Relaxed crystal structures

KZnBi (P63/mmc), relaxed in PBE:
{"group": "P6_3/mmc", "cell": {"a": 4.732, "c": 10.86}, "sites": [["K", "2a", 0, 0, 0], ["Zn", "2c", "1/3", "2/3", 0.25], ["Bi", "2d", "1/3", "2/3", 0.75]]}

KHgAs (P63/mmc), relaxed in PBE:
{"group": "P6_3/mmc", "cell": {"a": 4.61, "c": 10.258}, "sites": [["K", "2a", 0, 0, 0], ["Hg", "2c", "1/3", "2/3", 0.25], ["As", "2d", "1/3", "2/3", 0.75]]}

KCd4As3 (R-3m), relaxed in PBE:
{"group": "R-3m", "cell": {"a": 4.545, "c": 36.699}, "sites": [["K", "3b", 0, 0, 0.5], ["As", "3a", 0, 0, 0], ["As", "6c", 0, 0, 0.2284], ["Cd", "6c", 0, 0, 0.0887], ["Cd", "6c", 0, 0, 0.3016]]}

K2Na3LiBi2 (Pn-3m), relaxed in PBE:
{"group": "Pn-3m", "origin": 2, "cell": {"a": 7.84}, "sites": [["Li", "2a", 0.25, 0.25, 0.25], ["Bi", "4b", 0, 0, 0], ["K", "4c", 0.5, 0.5, 0.5], ["Na", "6d", 0.25, 0.75, 0.75]]}

K2NaBi (P63/mmc), relaxed in PBE:
{"group": "P6_3/mmc", "cell": {"a": 5.771, "c": 11.322}, "sites": [["Na", "2b", 0, 0, 0.25], ["Bi", "2c", "1/3", "2/3", 0.25], ["K", "4f", "1/3", "2/3", 0.5855]]}

K4Na5Li3Bi4 (P-43m), relaxed in PBE:
{"group": "P-43m", "cell": {"a": 7.764}, "sites": [["Na", "1a", 0, 0, 0], ["Na", "1b", 0.5, 0.5, 0.5], ["Na", "3c", 0, 0.5, 0.5], ["Li", "3d", 0.5, 0, 0], ["Bi", "4e", 0.2458, 0.2458, 0.2458], ["K", "4e", 0.7537, 0.7537, 0.7537]]}
